Relaxed structures from a DFT study of a single Mo adatom on Al(100)

They can include metastable forms and reference structures, such as a clean host or a free molecule. Learned potentials proposed many of the starting structures, and made any amorphous part.

A clean slab (Al80), relaxed in r2SCAN+rVV10 with the first 32 atoms held:
80
Lattice="11.284 0 0 0 11.284 0 0 0 23.5" pbc="T T F"
Al 0 0 2
Al 2.821 0 2
Al 5.642 0 2
Al 8.463 0 2
Al 0 2.821 2
Al 2.821 2.821 2
Al 5.642 2.821 2
Al 8.463 2.821 2
Al 0 5.642 2
Al 2.821 5.642 2
Al 5.642 5.642 2
Al 8.463 5.642 2
Al 0 8.463 2
Al 2.821 8.463 2
Al 5.642 8.463 2
Al 8.463 8.463 2
Al 1.411 1.411 3.995
Al 4.231 1.411 3.995
Al 7.053 1.411 3.995
Al 9.874 1.411 3.995
Al 1.411 4.231 3.995
Al 4.231 4.231 3.995
Al 7.053 4.231 3.995
Al 9.874 4.231 3.995
Al 1.411 7.053 3.995
Al 4.231 7.053 3.995
Al 7.053 7.053 3.995
Al 9.874 7.053 3.995
Al 1.411 9.874 3.995
Al 4.231 9.874 3.995
Al 7.053 9.874 3.995
Al 9.874 9.874 3.995
Al 0 0 5.996
Al 2.821 0 5.996
Al 5.642 0 5.996
Al 8.463 0 5.996
Al 0 2.821 5.996
Al 2.821 2.821 5.996
Al 5.642 2.821 5.996
Al 8.463 2.821 5.996
Al 0 5.642 5.996
Al 2.821 5.642 5.996
Al 5.642 5.642 5.996
Al 8.463 5.642 5.996
Al 0 8.463 5.996
Al 2.821 8.463 5.996
Al 5.642 8.463 5.996
Al 8.463 8.463 5.996
Al 1.411 1.411 8.003
Al 4.231 1.411 8.003
Al 7.053 1.411 8.003
Al 9.874 1.411 8.003
Al 1.411 4.231 8.003
Al 4.231 4.231 8.003
Al 7.053 4.231 8.003
Al 9.874 4.231 8.003
Al 1.411 7.053 8.003
Al 4.231 7.053 8.003
Al 7.053 7.053 8.003
Al 9.874 7.053 8.003
Al 1.411 9.874 8.003
Al 4.231 9.874 8.003
Al 7.053 9.874 8.003
Al 9.874 9.874 8.003
Al 0 0 10.052
Al 2.821 0 10.052
Al 5.642 0 10.052
Al 8.463 0 10.052
Al 0 2.821 10.052
Al 2.821 2.821 10.052
Al 5.642 2.821 10.052
Al 8.463 2.821 10.052
Al 0 5.642 10.052
Al 2.821 5.642 10.052
Al 5.642 5.642 10.052
Al 8.463 5.642 10.052
Al 0 8.463 10.052
Al 2.821 8.463 10.052
Al 5.642 8.463 10.052
Al 8.463 8.463 10.052

A clean slab (Al80), relaxed in PBEsol with the first 32 atoms held:
80
Lattice="11.3542 0 0 0 11.3542 0 0 0 23.6462" pbc="T T F"
Al 0 0 2.012
Al 2.839 0 2.012
Al 5.677 0 2.012
Al 8.516 0 2.012
Al 0 2.839 2.012
Al 2.839 2.839 2.012
Al 5.677 2.839 2.012
Al 8.516 2.839 2.012
Al 0 5.677 2.012
Al 2.839 5.677 2.012
Al 5.677 5.677 2.012
Al 8.516 5.677 2.012
Al 0 8.516 2.012
Al 2.839 8.516 2.012
Al 5.677 8.516 2.012
Al 8.516 8.516 2.012
Al 1.419 1.419 4.02
Al 4.258 1.419 4.02
Al 7.096 1.419 4.02
Al 9.935 1.419 4.02
Al 1.419 4.258 4.02
Al 4.258 4.258 4.02
Al 7.096 4.258 4.02
Al 9.935 4.258 4.02
Al 1.419 7.096 4.02
Al 4.258 7.096 4.02
Al 7.096 7.096 4.02
Al 9.935 7.096 4.02
Al 1.419 9.935 4.02
Al 4.258 9.935 4.02
Al 7.096 9.935 4.02
Al 9.935 9.935 4.02
Al 0 0 6.026
Al 2.839 0 6.026
Al 5.677 0 6.026
Al 8.516 0 6.026
Al 0 2.839 6.026
Al 2.839 2.839 6.026
Al 5.677 2.839 6.026
Al 8.516 2.839 6.026
Al 0 5.677 6.026
Al 2.839 5.677 6.026
Al 5.677 5.677 6.026
Al 8.516 5.677 6.026
Al 0 8.516 6.026
Al 2.839 8.516 6.026
Al 5.677 8.516 6.026
Al 8.516 8.516 6.026
Al 1.419 1.419 8.039
Al 4.258 1.419 8.039
Al 7.096 1.419 8.039
Al 9.935 1.419 8.039
Al 1.419 4.258 8.039
Al 4.258 4.258 8.039
Al 7.096 4.258 8.039
Al 9.935 4.258 8.039
Al 1.419 7.096 8.039
Al 4.258 7.096 8.039
Al 7.096 7.096 8.039
Al 9.935 7.096 8.039
Al 1.419 9.935 8.039
Al 4.258 9.935 8.039
Al 7.096 9.935 8.039
Al 9.935 9.935 8.039
Al 0 0 10.1
Al 2.839 0 10.1
Al 5.677 0 10.1
Al 8.516 0 10.1
Al 0 2.839 10.1
Al 2.839 2.839 10.1
Al 5.677 2.839 10.1
Al 8.516 2.839 10.1
Al 0 5.677 10.1
Al 2.839 5.677 10.1
Al 5.677 5.677 10.1
Al 8.516 5.677 10.1
Al 0 8.516 10.1
Al 2.839 8.516 10.1
Al 5.677 8.516 10.1
Al 8.516 8.516 10.1

A clean slab (Al80), relaxed in RPBE with the first 32 atoms held:
80
Lattice="11.4993 0 0 0 11.4993 0 0 0 23.9484" pbc="T T F"
Al 0 0 2.038
Al 2.875 0 2.038
Al 5.75 0 2.038
Al 8.625 0 2.038
Al 0 2.875 2.038
Al 2.875 2.875 2.038
Al 5.75 2.875 2.038
Al 8.625 2.875 2.038
Al 0 5.75 2.038
Al 2.875 5.75 2.038
Al 5.75 5.75 2.038
Al 8.625 5.75 2.038
Al 0 8.625 2.038
Al 2.875 8.625 2.038
Al 5.75 8.625 2.038
Al 8.625 8.625 2.038
Al 1.437 1.437 4.071
Al 4.312 1.437 4.071
Al 7.187 1.437 4.071
Al 10.062 1.437 4.071
Al 1.437 4.312 4.071
Al 4.312 4.312 4.071
Al 7.187 4.312 4.071
Al 10.062 4.312 4.071
Al 1.437 7.187 4.071
Al 4.312 7.187 4.071
Al 7.187 7.187 4.071
Al 10.062 7.187 4.071
Al 1.437 10.062 4.071
Al 4.312 10.062 4.071
Al 7.187 10.062 4.071
Al 10.062 10.062 4.071
Al 0 0 6.1
Al 2.875 0 6.1
Al 5.75 0 6.1
Al 8.625 0 6.1
Al 0 2.875 6.1
Al 2.875 2.875 6.1
Al 5.75 2.875 6.1
Al 8.625 2.875 6.1
Al 0 5.75 6.1
Al 2.875 5.75 6.1
Al 5.75 5.75 6.1
Al 8.625 5.75 6.1
Al 0 8.625 6.1
Al 2.875 8.625 6.1
Al 5.75 8.625 6.1
Al 8.625 8.625 6.1
Al 1.437 1.437 8.137
Al 4.312 1.437 8.137
Al 7.187 1.437 8.137
Al 10.062 1.437 8.137
Al 1.437 4.312 8.137
Al 4.312 4.312 8.137
Al 7.187 4.312 8.137
Al 10.062 4.312 8.137
Al 1.437 7.187 8.137
Al 4.312 7.187 8.137
Al 7.187 7.187 8.137
Al 10.062 7.187 8.137
Al 1.437 10.062 8.137
Al 4.312 10.062 8.137
Al 7.187 10.062 8.137
Al 10.062 10.062 8.137
Al 0 0 10.23
Al 2.875 0 10.23
Al 5.75 0 10.23
Al 8.625 0 10.23
Al 0 2.875 10.23
Al 2.875 2.875 10.23
Al 5.75 2.875 10.23
Al 8.625 2.875 10.23
Al 0 5.75 10.23
Al 2.875 5.75 10.23
Al 5.75 5.75 10.23
Al 8.625 5.75 10.23
Al 0 8.625 10.23
Al 2.875 8.625 10.23
Al 5.75 8.625 10.23
Al 8.625 8.625 10.23
